Relaxed crystal structures

Ba6Sr4V6O25 (P3), relaxed in r2SCAN:
{"group": "P3", "cell": {"a": 10.248, "c": 7.574}, "sites": [["Sr", "1b", "1/3", "2/3", 0], ["Sr", "1b", "1/3", "2/3", 0.4868], ["Sr", "1c", "2/3", "1/3", -0.0649], ["Sr", "1c", "2/3", "1/3", 0.4366], ["Ba", "3d", 0.2214, 0.9839, 0.2258], ["Ba", "3d", 0.7553, 0.0172, 0.7039], ["V", "3d", 0.4108, 0.3787, 0.2084], ["V", "3d", 0.5995, 0.6299, 0.7185], ["O", "3d", 0.3464, 0.5026, 0.2352], ["O", "3d", 0.6595, 0.5021, 0.6927], ["O", "3d", 0.5993, 0.4675, 0.1613], ["O", "3d", 0.4114, 0.5409, 0.7728], ["O", "3d", 0.3055, 0.2499, 0.0509], ["O", "3d", 0.3876, 0.2769, 0.3962], ["O", "3d", 0.6163, 0.7291, 0.5311], ["O", "3d", 0.7159, 0.7647, 0.8646], ["O", "1a", 0, 0, 0.3679]]}

Ba6Ca4V6O25 (P-3), relaxed in r2SCAN:
{"group": "P-3", "cell": {"a": 10.046, "c": 7.379}, "sites": [["Ba", "6g", 0.0193, 0.2485, 0.2336], ["Ca", "2d", "1/3", "2/3", 0.454], ["Ca", "2d", "1/3", "2/3", 0.9866], ["V", "6g", 0.0327, 0.4116, 0.7362], ["O", "1a", 0, 0, 0], ["O", "6g", 0.0381, 0.2767, 0.6012], ["O", "6g", 0.1249, 0.408, 0.9297], ["O", "6g", 0.1314, 0.5958, 0.657], ["O", "6g", 0.1565, 0.6445, 0.2247]]}

Ba8Ca2V6O25 (P3), relaxed in r2SCAN:
{"group": "P3", "cell": {"a": 10.269, "c": 7.56}, "sites": [["Ca", "1b", "1/3", "2/3", -0.0036], ["Ba", "1b", "1/3", "2/3", 0.4886], ["Ca", "1c", "2/3", "1/3", 0.9369], ["Ba", "1c", "2/3", "1/3", 0.4354], ["Ba", "3d", 0.2198, 0.9841, 0.228], ["Ba", "3d", 0.7565, 0.0159, 0.706], ["V", "3d", 0.4043, 0.3785, 0.1937], ["V", "3d", 0.6047, 0.6294, 0.7349], ["O", "3d", 0.3398, 0.5027, 0.2093], ["O", "3d", 0.6668, 0.5029, 0.7184], ["O", "3d", 0.5911, 0.4607, 0.1385], ["O", "3d", 0.4175, 0.5454, 0.7927], ["O", "3d", 0.2905, 0.2394, 0.0519], ["O", "3d", 0.3837, 0.2885, 0.3916], ["O", "3d", 0.6209, 0.7191, 0.5387], ["O", "3d", 0.7248, 0.7717, 0.8694], ["O", "1a", 0, 0, 0.3785]]}

RbBa2VO5 (I4/mcm), relaxed in r2SCAN:
{"group": "I4/mcm", "cell": {"a": 7.446, "c": 11.664}, "sites": [["Rb", "4a", 0, 0, 0.25], ["Ba", "8h", 0.1887, 0.6887, 0], ["V", "4b", 0, 0.5, 0.25], ["O", "4c", 0, 0, 0], ["O", "16l", 0.1276, 0.6276, 0.659]]}

Ba3Sr2V3O13 (P-3), relaxed in r2SCAN:
{"group": "P-3", "cell": {"a": 10.258, "c": 7.599}, "sites": [["Ba", "6g", 0.0174, 0.2528, 0.2414], ["Sr", "2d", "1/3", "2/3", 0.4689], ["Sr", "2d", "1/3", "2/3", 0.9762], ["V", "6g", 0.0324, 0.4065, 0.7455], ["O", "2c", 0, 0, 0.0988], ["O", "6g", 0.055, 0.2985, 0.5917], ["O", "6g", 0.1113, 0.3846, 0.9328], ["O", "6g", 0.1322, 0.5949, 0.6971], ["O", "6g", 0.1559, 0.6553, 0.2303]]}

Ba6Sr4V6O25 (P3), relaxed in r2SCAN:
{"group": "P3", "cell": {"a": 10.271, "c": 7.695}, "sites": [["Sr", "1b", "1/3", "2/3", 0], ["Ba", "1b", "1/3", "2/3", 0.4845], ["Ba", "1c", "2/3", "1/3", 0.9836], ["Ba", "1c", "2/3", "1/3", 0.467], ["Sr", "3d", 0.2265, 0.9958, 0.2331], ["Ba", "3d", 0.7467, 0.0183, 0.7318], ["V", "3d", 0.399, 0.3733, 0.2262], ["V", "3d", 0.6077, 0.6398, 0.7359], ["O", "3d", 0.302, 0.4702, 0.2206], ["O", "3d", 0.669, 0.5129, 0.7229], ["O", "3d", 0.5897, 0.4852, 0.2231], ["O", "3d", 0.4155, 0.5471, 0.7674], ["O", "3d", 0.3541, 0.2547, 0.0535], ["O", "3d", 0.3573, 0.2632, 0.4074], ["O", "3d", 0.6463, 0.7438, 0.5508], ["O", "3d", 0.703, 0.7669, 0.8961], ["O", "1a", 0, 0, 0.2608]]}

Ba6Sr4V6O25 (P1), relaxed in r2SCAN:
{"group": "P1", "cell": {"a": 10.302, "b": 10.273, "c": 7.654, "alpha": 89.93, "beta": 90.17, "gamma": 120.1}, "sites": [["Sr", "1a", 0.3333, 0.6667, 0], ["Ba", "1a", 0.3438, 0.682, 0.4868], ["Sr", "1a", 0.6849, 0.3598, 0.9704], ["Ba", "1a", 0.6792, 0.3429, 0.4608], ["Sr", "1a", 0.2486, 1.0117, 0.2341], ["Sr", "1a", 0.0223, 0.2454, 0.239], ["Ba", "1a", 0.7835, 0.7979, 0.2259], ["Ba", "1a", 0.7513, 0.0296, 0.7266], ["Ba", "1a", 0.9942, 0.7495, 0.7177], ["Ba", "1a", 0.2793, 0.2635, 0.7259], ["V", "1a", 0.4134, 0.3831, 0.2223], ["V", "1a", 0.639, 0.0408, 0.2139], ["V", "1a", 0.9809, 0.6041, 0.2152], ["V", "1a", 0.6183, 0.6488, 0.7299], ["V", "1a", 0.3756, 0.9852, 0.7426], ["V", "1a", 0.0416, 0.4082, 0.7421], ["O", "1a", 0.3239, 0.4869, 0.2332], ["O", "1a", 0.5212, 0.8495, 0.2177], ["O", "1a", 0.1739, 0.6995, 0.2195], ["O", "1a", 0.6804, 0.5226, 0.7177], ["O", "1a", 0.5068, 0.1728, 0.7368], ["O", "1a", 0.8518, 0.34, 0.7398], ["O", "1a", 0.6032, 0.4862, 0.1953], ["O", "1a", 0.5466, 0.1382, 0.1801], ["O", "1a", 0.8979, 0.4127, 0.203], ["O", "1a", 0.4292, 0.5576, 0.7758], ["O", "1a", 0.4612, 0.88, 0.7795], ["O", "1a", 0.1392, 0.6017, 0.7579], ["O", "1a", 0.3426, 0.2584, 0.0553], ["O", "1a", 0.7748, 0.0848, 0.0614], ["O", "1a", 0.9151, 0.6563, 0.0403], ["O", "1a", 0.3852, 0.2785, 0.4078], ["O", "1a", 0.7346, 0.1049, 0.4071], ["O", "1a", 0.9122, 0.6417, 0.3997], ["O", "1a", 0.6415, 0.746, 0.5415], ["O", "1a", 0.2819, 0.9253, 0.5482], ["O", "1a", 0.0992, 0.3595, 0.5566], ["O", "1a", 0.7285, 0.7852, 0.8757], ["O", "1a", 0.2403, 0.9531, 0.8922], ["O", "1a", 0.092, 0.3332, 0.9088], ["O", "1a", 0.0284, 0.0208, 0.2992]]}
